Relaxed surfaces of SnTe3O8 (Ia-3)

Miller indices refer to the conventional cell with roughly a = 11.0 Å. A slab's termination, or an adsorbate's site, needn't be the most stable one. Unless it was free, the lattice is the bulk crystal's, which may come from another functional.

A (100) slab (64 O, 8 Sn and 24 Te atoms), relaxed in r2SCAN+rVV10 with the first 40 atoms held:
96
Lattice="11.1167 0 0 0 11.1167 0 0 0 26.2002" pbc="T T F"
Sn 0 0 11.179
Sn 5.558 0 11.179
Te 8.338 2.323 11.179
Te 2.779 3.235 11.179
Sn 0 5.558 11.179
Sn 5.558 5.558 11.179
Te 8.338 7.881 11.179
Te 2.779 8.794 11.179
O 7.078 1.138 11.942
O 4.039 4.42 11.942
O 9.597 6.697 11.942
O 1.52 9.978 11.942
O 0.764 1.52 12.317
O 10.353 4.039 12.317
O 4.795 7.078 12.317
O 6.322 9.597 12.317
O 4.42 0.764 12.698
O 6.697 4.795 12.698
O 1.138 6.322 12.698
O 9.978 10.353 12.698
O 9.252 1.865 13.044
O 1.865 3.693 13.044
O 7.424 7.424 13.044
O 3.693 9.252 13.044
Te 0 2.779 13.502
Te 5.558 8.338 13.502
Te 3.235 0 13.958
Te 8.794 0 13.958
Te 2.323 5.558 13.958
Te 7.881 5.558 13.958
Te 5.558 2.779 14.414
Te 0 8.338 14.414
O 3.693 1.865 14.872
O 7.424 3.693 14.872
O 1.865 7.424 14.872
O 9.252 9.252 14.872
O 9.978 0.764 15.217
O 1.138 4.795 15.217
O 6.697 6.322 15.217
O 4.42 10.353 15.217
O 6.243 0.529 7.344
O 4.873 5.029 7.344
O 10.432 6.088 7.344
O 0.685 10.587 7.344
Te 7.679 0.145 8.372
Te 3.437 5.413 8.372
Te 8.996 5.703 8.372
Te 2.121 10.972 8.372
Te 5.558 2.779 8.771
Te 0 8.338 8.771
O 7.505 1.944 9.212
O 3.612 3.615 9.212
O 9.17 7.502 9.212
O 1.947 9.173 9.212
O 1.317 0.775 9.792
O 9.8 4.783 9.792
O 4.241 6.334 9.792
O 6.875 10.341 9.792
O 4.859 1.545 10.013
O 6.258 4.013 10.013
O 0.7 7.104 10.013
O 10.417 9.572 10.013
O 9.556 1.092 10.423
O 1.561 4.466 10.423
O 7.119 6.65 10.423
O 3.997 10.025 10.423
O 6.34 1.538 15.632
O 4.777 4.02 15.632
O 10.335 7.096 15.632
O 0.782 9.579 15.632
O 1.743 0.778 16.308
O 9.374 4.78 16.308
O 3.816 6.337 16.308
O 7.301 10.338 16.308
Sn 5.485 0.046 16.666
Sn 5.632 5.512 16.666
Sn 0.074 5.604 16.666
Sn 11.043 11.071 16.666
Te 2.764 2.209 17.052
Te 8.352 3.349 17.052
Te 2.794 7.767 17.052
Te 8.323 8.908 17.052
O 4.251 1.238 17.703
O 6.866 4.32 17.703
O 1.308 6.797 17.703
O 9.809 9.878 17.703
O 10.462 1.457 17.856
O 0.654 4.102 17.856
O 6.213 7.015 17.856
O 4.904 9.66 17.856
O 1.856 1.974 18.754
O 9.261 3.584 18.754
O 3.703 7.532 18.754
O 7.414 9.143 18.754
Te 0 2.779 19.035
Te 5.558 8.338 19.035

A (100) slab (64 O, 8 Sn and 24 Te atoms), relaxed in r2SCAN+rVV10 with the first 40 atoms held:
96
Lattice="11.1167 0 0 0 11.1167 0 0 0 25.3967" pbc="T T F"
O 7.078 1.138 10.683
O 4.039 4.42 10.683
O 9.597 6.697 10.683
O 1.52 9.978 10.683
O 0.764 1.52 11.058
O 10.353 4.039 11.058
O 4.795 7.078 11.058
O 6.322 9.597 11.058
O 4.42 0.764 11.439
O 6.697 4.795 11.439
O 1.138 6.322 11.439
O 9.978 10.353 11.439
O 9.252 1.865 11.784
O 1.865 3.693 11.784
O 7.424 7.424 11.784
O 3.693 9.252 11.784
Te 0 2.779 12.242
Te 5.558 8.338 12.242
Te 3.235 0 12.698
Te 8.794 0 12.698
Te 2.323 5.558 12.698
Te 7.881 5.558 12.698
Te 5.558 2.779 13.154
Te 0 8.338 13.154
O 3.693 1.865 13.612
O 7.424 3.693 13.612
O 1.865 7.424 13.612
O 9.252 9.252 13.612
O 9.978 0.764 13.958
O 1.138 4.795 13.958
O 6.697 6.322 13.958
O 4.42 10.353 13.958
O 6.322 1.52 14.339
O 4.795 4.039 14.339
O 10.353 7.078 14.339
O 0.764 9.597 14.339
O 1.52 1.138 14.714
O 9.597 4.42 14.714
O 4.039 6.697 14.714
O 7.078 9.978 14.714
Te 5.052 4.183 7.386
Te 10.61 6.934 7.386
Te 8.63 0.142 7.809
Te 3.071 10.974 7.809
O 3.489 3.339 7.9
O 9.047 7.778 7.9
O 7.583 1.831 8.122
O 10.198 5.254 8.119
O 4.639 5.863 8.119
O 2.024 9.286 8.122
O 4.574 0.951 8.498
O 10.133 10.166 8.498
O 1.66 0.784 8.64
O 7.218 10.333 8.64
O 6.159 3.896 8.884
O 0.6 7.221 8.884
O 9.656 1.336 9.198
O 1.525 4.416 9.184
O 7.083 6.7 9.184
O 4.098 9.781 9.198
Sn 0.074 0.026 9.897
Te 8.178 2.466 9.9
Te 2.762 3.231 9.92
Te 8.321 7.886 9.92
Te 2.62 8.651 9.9
Sn 5.632 11.091 9.897
Sn 0.029 5.519 9.97
Sn 5.587 5.598 9.97
Sn 5.529 0.04 15.427
Sn 11.088 11.077 15.427
Te 2.796 2.327 15.477
Te 8.497 3.092 15.496
Sn 5.485 5.533 15.5
Sn 11.043 5.584 15.5
Te 2.938 8.025 15.496
Te 8.354 8.789 15.477
O 4.034 1.142 16.213
O 7.019 4.223 16.198
O 1.461 6.894 16.198
O 9.592 9.975 16.213
O 10.517 1.662 16.513
O 4.958 9.454 16.513
O 3.898 4.775 16.757
O 9.457 6.342 16.757
O 0.984 4.608 16.898
O 6.543 6.509 16.898
O 6.477 0.305 17.277
O 9.092 3.727 17.275
O 3.534 7.389 17.275
O 0.919 10.812 17.277
O 2.069 2.219 17.497
O 7.628 8.897 17.497
Te 8.046 5.416 17.588
Te 2.487 5.701 17.588
Te 0.507 1.375 18.01
Te 6.065 9.741 18.01

A (301) slab (96 O, 12 Sn and 36 Te atoms), relaxed in r2SCAN+rVV10 with the first 61 atoms held:
144
Lattice="11.1167 0 0 5.5584 17.5771 0 0 0 26.7088" pbc="T T F"
O 12.255 14.306 11.138
Sn 5.558 1.758 11.213
Sn 11.117 1.758 11.213
O 4.42 6.787 11.288
O 11.88 5.949 11.41
O 7.078 0.436 11.577
Te 5.558 10.402 11.646
O 9.978 8.236 11.77
O 3.693 9.39 11.791
O 7.424 15.241 11.814
O 6.322 17.533 11.812
Te 2.779 3.962 11.948
O 7.078 6.192 11.886
Te 7.881 13.183 12.092
Te 13.44 13.183 12.092
Te 8.338 4.827 12.236
O 1.52 2.596 12.297
O 4.42 0.553 12.413
O 6.322 8.832 12.371
O 7.424 11.124 12.369
O 14.81 16.976 12.393
Te 5.558 15.964 12.538
O 12.636 8.352 12.606
O 6.322 2.839 12.774
O 9.978 2.002 12.896
Sn 5.558 7.031 12.971
Sn 11.117 7.031 12.971
O 12.255 12.06 13.045
O 4.795 11.222 13.168
O 9.597 5.709 13.335
Te 11.117 15.675 13.403
O 6.697 13.509 13.528
O 12.982 14.663 13.549
O 3.693 2.937 13.572
O 4.795 5.229 13.57
O 9.597 11.465 13.644
Te 13.896 9.235 13.705
Te 3.235 0.879 13.85
Te 8.794 0.879 13.85
Te 8.338 10.1 13.994
O 4.039 7.869 14.055
O 10.353 14.106 14.129
O 9.252 16.397 14.127
O 7.424 4.672 14.15
O 12.255 5.826 14.171
Te 5.558 3.66 14.296
O 15.155 13.625 14.364
O 10.353 8.112 14.531
O 6.697 7.275 14.654
Sn 5.558 12.304 14.728
Sn 11.117 12.304 14.728
O 15.537 17.333 14.803
O 11.88 16.495 14.926
O 7.078 10.982 15.093
Te 11.117 3.371 15.161
O 4.42 1.205 15.286
O 9.252 2.359 15.306
O 12.982 8.21 15.33
O 11.88 10.502 15.328
O 7.078 16.739 15.402
Te 13.896 14.508 15.463
O 6.017 2.296 7.465
O 11.921 3.416 7.657
O 9.082 16.591 8.074
Te 10.899 17.411 8.054
O 12.499 13.251 8.23
Te 7.545 2.415 8.442
Te 2.173 2.773 8.628
Te 13.672 11.839 8.607
O 12.08 10.508 8.724
O 4.189 13.133 8.749
O 11.702 15.82 8.727
O 7.436 0.482 8.761
O 6.881 15.34 8.845
O 10.57 7.413 9.181
O 4.536 8.926 9.322
Sn 11.158 14.077 9.5
O 1.308 1.432 9.647
Sn 5.601 14.081 9.631
O 4.816 0.571 9.695
O 9.442 9.856 9.66
Te 8.255 16.293 9.825
Te 11.027 5.204 9.874
O 1.98 4.181 10.009
O 10.34 12.327 10.044
O 9.568 0.959 10.127
O 6.86 2.905 10.112
Te 9.073 7.902 10.137
O 9.382 14.784 10.12
Te 11.041 10.595 10.321
Te 3.362 8.032 10.37
O 13.448 11.814 10.499
Te 13.912 17.164 10.495
O 9.216 5.777 10.592
O 10.416 3.58 10.697
O 6.642 12.781 10.662
O 4.033 3.037 10.872
O 15.81 15.153 11.009
Te 7.954 6.116 15.471
Te 2.305 6.156 15.626
O 4.289 11.111 15.826
O 12.659 13.129 15.785
O 0.809 1.825 15.939
O 9.21 9.906 15.901
Te 8.314 15.351 15.988
Te 11.161 8.929 16.055
O 1.625 4.29 16.187
O 6.311 13.511 16.203
O 7.345 0.806 16.341
Sn 5.484 0.008 16.412
Sn 11.089 0.009 16.4
O 9.887 12.558 16.374
O 6.772 5.031 16.513
O 10.188 4.215 16.646
O 9.705 16.252 16.976
O 12.264 6.67 17.088
O 14.844 13.611 17.093
O 15.945 15.88 17.102
O 8.078 7.447 17.151
Te 8.928 11.259 17.329
Te 8.365 1.985 17.444
Te 5.621 8.768 17.395
O 3.959 4.552 17.584
Te 3.654 11.5 17.574
O 4.89 7.04 17.677
O 7.417 15.282 17.702
O 9.897 0.95 17.757
Te 5.616 14.263 17.804
O 4.959 1.206 17.979
Sn 11.291 5.195 17.965
Te 2.849 3.116 18.126
O 4.041 9.538 18.068
Sn 5.751 5.307 18.184
O 10.197 10.401 18.295
O 5.275 11.947 18.331
O 9.892 6.124 18.93
O 6.716 8.837 18.933
O 7.484 1.201 19.025
O 6.31 3.56 18.988
O 1.464 4.12 19.02
Te 8.336 7.442 19.025
O 7.101 6.089 19.453
Te 5.698 1.885 19.582
O 3.781 2.806 19.732

A (211) slab (96 O, 12 Sn and 36 Te atoms), relaxed in r2SCAN+rVV10 with the first 60 atoms held:
144
Lattice="9.6274 0 0 0 15.7214 0 0 0 28.399" pbc="T T F"
O 2.115 12.061 11.37
O 7.652 0.265 11.466
O 1.975 7.591 11.469
O 2.988 4.195 11.678
Te 0.263 12.114 11.744
Sn 0 0 11.93
Sn 0 7.861 11.93
Te 9.364 3.608 12.116
O 6.639 11.526 12.182
O 7.652 8.13 12.392
O 1.975 15.456 12.395
O 7.512 3.661 12.491
O 0.221 1.88 12.709
O 5.341 9.153 12.677
Te 3.472 5.573 12.879
O 5.324 5.275 13.112
O 0.221 6.246 13.168
O 0.661 9.206 13.324
Te 2.946 14.079 13.251
O 4.286 0 13.423
Te 3.472 1.965 13.437
Te 3.472 9.826 13.437
O 1.077 13.084 13.453
O 5.324 2.316 13.579
O 5.757 13.671 13.732
O 8.966 15.187 13.792
Te 6.682 8.183 14.013
O 0.021 3.93 14.2
O 3.188 3.93 14.2
Sn 6.418 3.93 14.2
O 4.443 11.256 14.202
Sn 6.418 11.791 14.2
O 8.394 12.326 14.197
Te 6.155 15.399 14.386
O 3.87 8.395 14.607
O 7.079 9.912 14.667
O 7.512 5.545 14.82
O 2.132 10.498 14.946
Te 9.364 5.896 14.962
O 8.551 7.861 14.976
Te 9.364 13.756 14.962
Te 0.263 9.503 15.148
O 2.548 14.376 15.075
O 2.988 1.614 15.231
O 7.512 2.585 15.287
Te 9.364 2.288 15.52
O 2.988 5.981 15.69
O 7.495 14.429 15.722
O 5.324 4.2 15.908
O 1.234 8.126 16.004
O 5.185 15.452 16.007
O 6.197 12.056 16.217
Te 3.472 4.253 16.283
Sn 3.209 0 16.469
Sn 3.209 7.861 16.469
O 0.221 3.665 16.721
Te 2.946 11.469 16.655
O 1.234 0.27 16.93
O 5.185 7.596 16.933
O 1.094 11.522 17.029
O 8.929 11.914 7.192
Sn 6.506 15.696 7.23
O 4.491 0.363 7.53
Te 6.195 11.282 7.782
O 2 1.364 7.941
O 4.316 11.363 7.984
O 8.663 8.144 8.12
O 6.496 9.575 8.282
O 7.104 5.992 8.418
O 1.91 12.461 8.359
Te 0.09 13.008 8.406
Te 9 6.337 8.584
O 1.35 7.675 8.602
O 6.589 14.08 8.558
O 7.247 1.231 8.741
Te 0.449 9.442 8.754
Te 0.312 1.981 8.864
O 4.625 7.593 8.934
Te 3.374 0.489 9.002
O 2.562 5.774 9.182
O 2.495 9.529 9.54
O 4.02 2.196 9.627
O 1.317 3.427 9.577
O 5.166 4.682 9.576
Sn 3.238 4.003 9.732
Sn 3.256 11.683 9.657
O 6.477 11.803 9.67
Te 2.886 7.533 9.828
O 9.428 11.703 9.793
Te 5.88 6.371 9.937
O 0.667 0.58 10.065
O 4.199 13.454 10.106
O 5.342 0.072 10.325
O 8.603 2.698 10.378
Te 6.02 13.897 10.354
Te 6.717 1.613 10.509
O 9.036 6.435 10.454
O 9.439 9.281 10.505
O 4.378 10.604 10.933
Te 6.197 10.16 10.992
O 9.426 13.847 11.145
O 4.171 6.718 11.181
O 8.598 1.363 17.25
O 3.433 9.729 17.247
Te 6.699 13.468 17.381
O 8.516 13.053 17.649
O 3.714 1.483 17.817
O 3.471 14.163 17.758
O 4.218 5.187 17.962
Te 6.601 2.146 18.237
Te 6.031 6.431 18.157
O 8.48 10.146 18.164
O 2.468 7.342 18.293
Te 0.199 0.378 18.511
O 9.539 5.993 18.493
Te 6.665 9.834 18.462
O 7.599 3.704 18.637
Sn 9.605 3.87 18.731
O 3.323 11.793 18.698
Sn 0.03 11.735 18.789
O 6.293 11.936 18.83
O 7.088 7.818 18.899
O 2.101 4.354 19.107
O 0.676 2.086 19.25
O 1.108 13.41 19.244
Te 3.04 5.939 19.303
O 7.374 0.993 19.514
O 5.249 2.75 19.543
Te 2.893 13.903 19.542
O 2.112 0.028 19.565
Te 3.568 1.657 19.686
O 1.18 10.366 19.786
O 4.752 6.597 19.861
Te 3.044 10.383 20.043
O 4.61 0.173 20.208
Te 9.559 6.498 20.289
O 6.53 10.018 20.328
O 6.695 14.011 20.256
O 8.59 11.995 20.512
O 9.312 4.712 20.704
O 1.89 6.551 20.728
Te 6.756 12.144 20.743
Sn 6.472 0.103 21.193
O 3.321 11.582 21.367

A (110) slab (64 O, 8 Sn and 24 Te atoms), relaxed in r2SCAN+rVV10 with the first 52 atoms held:
96
Lattice="9.6274 0 0 -3.2091 9.0768 0 0 0 31.5176" pbc="T T F"
O 6.197 1.031 11.507
Te 6.682 5.487 11.478
O 2.132 3.015 11.829
O 7.079 3.663 11.776
O 0.661 4.946 12.587
Te 3.472 4.352 12.799
O 4.443 2.731 12.852
O -1.975 6.343 12.856
Sn 6.418 2.269 13.121
O 5.341 5.315 13.121
Sn 0 6.808 13.121
O 4.286 8.3 13.121
Te 9.364 0.186 13.444
O 8.394 1.808 13.391
O 1.975 7.272 13.386
O -0.661 8.669 13.656
O 1.077 1.523 14.414
O 5.757 0.875 14.466
O 6.639 3.507 14.736
Te 2.946 8.128 14.764
O -0.221 6.028 15.001
Te 2.946 0.762 15.086
Te 6.155 5.301 15.086
O 5.757 8.609 15.172
Te 0.263 3.218 15.409
O 4.303 5.159 15.437
O 2.115 3.451 15.707
O 1.077 8.33 15.759
O -1.234 9.074 16.517
Te 0.263 6.621 16.729
O -0.221 2.017 16.786
O 2.115 6.247 16.782
Sn 0 0 17.052
O -0.021 4.538 17.052
Sn 3.209 4.538 17.052
O 6.44 4.538 17.052
O 4.303 2.83 17.321
O 6.639 7.06 17.317
Te 6.155 2.455 17.374
O 7.652 0.003 17.586
O 5.341 0.746 18.344
O 4.303 5.626 18.396
O 2.115 3.918 18.666
Te 6.155 5.859 18.694
O 0.661 0.468 18.931
Te 0.263 3.776 19.017
Te 3.472 8.315 19.017
O 6.639 3.048 19.102
Te 3.472 0.948 19.339
O -0.221 5.569 19.367
O 0.661 8.201 19.637
O 5.341 7.554 19.689
O 6.529 1.485 7.15
Te 3.454 8.324 7.565
O 5.339 8.478 7.683
O 3.244 6.906 8.774
Te 6.6 2.142 8.892
Sn 3.324 4.638 9.086
O 0.152 8.91 9.07
O 6.246 0.233 9.248
O 8.446 1.888 9.186
Sn 9.526 0.144 9.279
O 4.018 2.415 9.543
Te -0.354 6.986 9.483
O -2.178 7.579 9.526
O 1.323 4.694 9.742
O 1.305 1.431 9.858
O -1.19 5.337 10.408
Te 3.116 1.123 10.508
O 5.269 8.526 10.833
Te 0.443 3.759 11.125
O 3.854 5.082 11.084
O 0.276 7.484 11.202
Te 3.442 8.288 11.264
O 7.037 0.41 20.468
O -1.9 7.335 20.623
O 4.435 1.843 20.698
Te -2.99 8.853 20.655
O 0.917 3.655 20.945
O 2.124 0.894 20.982
Sn 6.398 2.274 20.98
Sn 0.054 6.804 21.008
O 8.413 2.484 21.402
O 6.222 4.328 21.527
O 2.037 6.136 21.485
Te 2.747 4.436 21.758
O -0.735 5.433 22.278
Te -0.295 3.669 22.546
O 0.359 8.102 22.531
Te 2.706 0.649 22.871
O 5.733 2.298 23.006
O 1.54 3.768 23.243
O 1.009 0.172 23.269
O 4.02 4.776 23.251
Te 5.875 4.135 23.365
O 8.316 3.412 24.015
